Relaxed crystal structures

MgTa (P4/mmm), relaxed in r2SCAN:
{"group": "P4/mmm", "cell": {"a": 2.808, "c": 4.774}, "sites": [["Mg", "1a", 0, 0, 0], ["Ta", "1d", 0.5, 0.5, 0.5]]}

MgTa (Pm-3m), relaxed in r2SCAN:
{"group": "Pm-3m", "cell": {"a": 3.322}, "sites": [["Mg", "1a", 0, 0, 0], ["Ta", "1b", 0.5, 0.5, 0.5]]}

MgTa (P4/nmm), relaxed in r2SCAN:
{"group": "P4/nmm", "origin": 2, "cell": {"a": 3.382, "c": 21.034}, "sites": [["Ta", "2c", 0.25, 0.25, 0.0403], ["Ta", "2c", 0.25, 0.25, 0.8833], ["Ta", "2c", 0.25, 0.25, 0.1838], ["Mg", "2c", 0.25, 0.25, 0.7307], ["Mg", "2c", 0.25, 0.25, 0.3579], ["Mg", "2c", 0.25, 0.25, 0.5473]]}

MgTa (Cmme), relaxed in r2SCAN:
{"group": "Cmme", "cell": {"a": 3.375, "b": 4.787, "c": 28.981}, "sites": [["Mg", "4g", 0, 0.25, 0.044], ["Mg", "4g", 0, 0.25, 0.2205], ["Mg", "4g", 0, 0.25, 0.8681], ["Ta", "4g", 0, 0.25, 0.3815], ["Ta", "4g", 0, 0.25, 0.5395], ["Ta", "4g", 0, 0.25, 0.6951]]}

MgTa (P4/nmm), relaxed in r2SCAN:
{"group": "P4/nmm", "origin": 2, "cell": {"a": 3.302, "c": 150.052}, "sites": [["Ta", "2c", 0.25, 0.25, 0.0055], ["Ta", "2c", 0.25, 0.25, 0.9835], ["Ta", "2c", 0.25, 0.25, 0.0276], ["Ta", "2c", 0.25, 0.25, 0.9614], ["Ta", "2c", 0.25, 0.25, 0.0496], ["Ta", "2c", 0.25, 0.25, 0.9393], ["Ta", "2c", 0.25, 0.25, 0.0717], ["Ta", "2c", 0.25, 0.25, 0.9173], ["Ta", "2c", 0.25, 0.25, 0.0938], ["Ta", "2c", 0.25, 0.25, 0.8952], ["Ta", "2c", 0.25, 0.25, 0.1158], ["Ta", "2c", 0.25, 0.25, 0.8731], ["Ta", "2c", 0.25, 0.25, 0.1379], ["Ta", "2c", 0.25, 0.25, 0.8511], ["Ta", "2c", 0.25, 0.25, 0.16], ["Ta", "2c", 0.25, 0.25, 0.829], ["Ta", "2c", 0.25, 0.25, 0.1819], ["Ta", "2c", 0.25, 0.25, 0.8067], ["Ta", "2c", 0.25, 0.25, 0.2042], ["Ta", "2c", 0.25, 0.25, 0.7859], ["Mg", "2c", 0.25, 0.25, 0.2265], ["Mg", "2c", 0.25, 0.25, 0.7603], ["Mg", "2c", 0.25, 0.25, 0.2536], ["Mg", "2c", 0.25, 0.25, 0.7323], ["Mg", "2c", 0.25, 0.25, 0.2818], ["Mg", "2c", 0.25, 0.25, 0.7041], ["Mg", "2c", 0.25, 0.25, 0.31], ["Mg", "2c", 0.25, 0.25, 0.6759], ["Mg", "2c", 0.25, 0.25, 0.3382], ["Mg", "2c", 0.25, 0.25, 0.6477], ["Mg", "2c", 0.25, 0.25, 0.3664], ["Mg", "2c", 0.25, 0.25, 0.6196], ["Mg", "2c", 0.25, 0.25, 0.3945], ["Mg", "2c", 0.25, 0.25, 0.5914], ["Mg", "2c", 0.25, 0.25, 0.4226], ["Mg", "2c", 0.25, 0.25, 0.5633], ["Mg", "2c", 0.25, 0.25, 0.4508], ["Mg", "2c", 0.25, 0.25, 0.5352], ["Mg", "2c", 0.25, 0.25, 0.4789], ["Mg", "2c", 0.25, 0.25, 0.507]]}

MgTa (Cmme), relaxed in r2SCAN:
{"group": "Cmme", "cell": {"a": 3.349, "b": 4.821, "c": 77.904}, "sites": [["Ta", "4g", 0, 0.25, 0.0147], ["Ta", "4g", 0, 0.25, 0.956], ["Ta", "4g", 0, 0.25, 0.0733], ["Ta", "4g", 0, 0.25, 0.8974], ["Ta", "4g", 0, 0.25, 0.1318], ["Ta", "4g", 0, 0.25, 0.8388], ["Ta", "4g", 0, 0.25, 0.1906], ["Ta", "4g", 0, 0.25, 0.781], ["Mg", "4g", 0, 0.25, 0.2506], ["Mg", "4g", 0, 0.25, 0.7161], ["Mg", "4g", 0, 0.25, 0.3169], ["Mg", "4g", 0, 0.25, 0.6499], ["Mg", "4g", 0, 0.25, 0.3834], ["Mg", "4g", 0, 0.25, 0.5833], ["Mg", "4g", 0, 0.25, 0.45], ["Mg", "4g", 0, 0.25, 0.5166]]}

MgTa (Pmma), relaxed in r2SCAN:
{"group": "Pmma", "cell": {"a": 4.811, "b": 3.292, "c": 40.216}, "sites": [["Ta", "2e", 0.25, 0, 0.0286], ["Ta", "2f", 0.25, 0.5, 0.0863], ["Ta", "2e", 0.25, 0, 0.1441], ["Ta", "2f", 0.25, 0.5, 0.2007], ["Mg", "2e", 0.25, 0, 0.2654], ["Mg", "2f", 0.25, 0.5, 0.3363], ["Mg", "2e", 0.25, 0, 0.4065], ["Mg", "2f", 0.25, 0.5, 0.4763], ["Mg", "2e", 0.25, 0, 0.5456], ["Mg", "2f", 0.25, 0.5, 0.6134], ["Mg", "2e", 0.25, 0, 0.6787], ["Mg", "2f", 0.25, 0.5, 0.7416], ["Ta", "2e", 0.25, 0, 0.8015], ["Ta", "2f", 0.25, 0.5, 0.8567], ["Ta", "2e", 0.25, 0, 0.9138], ["Ta", "2f", 0.25, 0.5, 0.9713]]}

MgTa (P21/m), relaxed in r2SCAN:
{"group": "P2_1/m", "cell": {"a": 7.457, "b": 3.23, "c": 30.701, "beta": 90.39}, "sites": [["Ta", "2e", 0.151, 0.25, 0.0123], ["Ta", "2e", 0.4509, 0.75, 0.0361], ["Ta", "2e", 0.752, 0.25, 0.0612], ["Ta", "2e", 0.0561, 0.75, 0.0846], ["Ta", "2e", 0.3557, 0.25, 0.1096], ["Ta", "2e", 0.6559, 0.75, 0.1341], ["Ta", "2e", 0.9637, 0.25, 0.1555], ["Ta", "2e", 0.2522, 0.75, 0.1822], ["Ta", "2e", 0.5421, 0.25, 0.2012], ["Mg", "2e", 0.8745, 0.75, 0.235], ["Mg", "2e", 0.2188, 0.25, 0.2678], ["Mg", "2e", 0.6325, 0.25, 0.2976], ["Mg", "2e", 0.9627, 0.75, 0.3361], ["Mg", "2e", 0.3649, 0.75, 0.3558], ["Mg", "2e", 0.692, 0.25, 0.3977], ["Mg", "2e", 0.1042, 0.25, 0.4182], ["Mg", "2e", 0.4261, 0.75, 0.4591], ["Mg", "2e", 0.8393, 0.75, 0.4795]]}

MgTa (P4/nmm), relaxed in r2SCAN:
{"group": "P4/nmm", "origin": 2, "cell": {"a": 3.318, "c": 73.955}, "sites": [["Mg", "2c", 0.25, 0.25, 0.014], ["Mg", "2c", 0.25, 0.25, 0.0703], ["Mg", "2c", 0.25, 0.25, 0.1267], ["Mg", "2c", 0.25, 0.25, 0.1832], ["Mg", "2c", 0.25, 0.25, 0.2394], ["Mg", "2c", 0.25, 0.25, 0.7343], ["Mg", "2c", 0.25, 0.25, 0.7886], ["Mg", "2c", 0.25, 0.25, 0.8451], ["Mg", "2c", 0.25, 0.25, 0.9015], ["Mg", "2c", 0.25, 0.25, 0.9579], ["Ta", "2c", 0.25, 0.25, 0.2907], ["Ta", "2c", 0.25, 0.25, 0.3327], ["Ta", "2c", 0.25, 0.25, 0.3776], ["Ta", "2c", 0.25, 0.25, 0.4222], ["Ta", "2c", 0.25, 0.25, 0.4666], ["Ta", "2c", 0.25, 0.25, 0.5111], ["Ta", "2c", 0.25, 0.25, 0.5556], ["Ta", "2c", 0.25, 0.25, 0.6001], ["Ta", "2c", 0.25, 0.25, 0.6444], ["Ta", "2c", 0.25, 0.25, 0.6895]]}
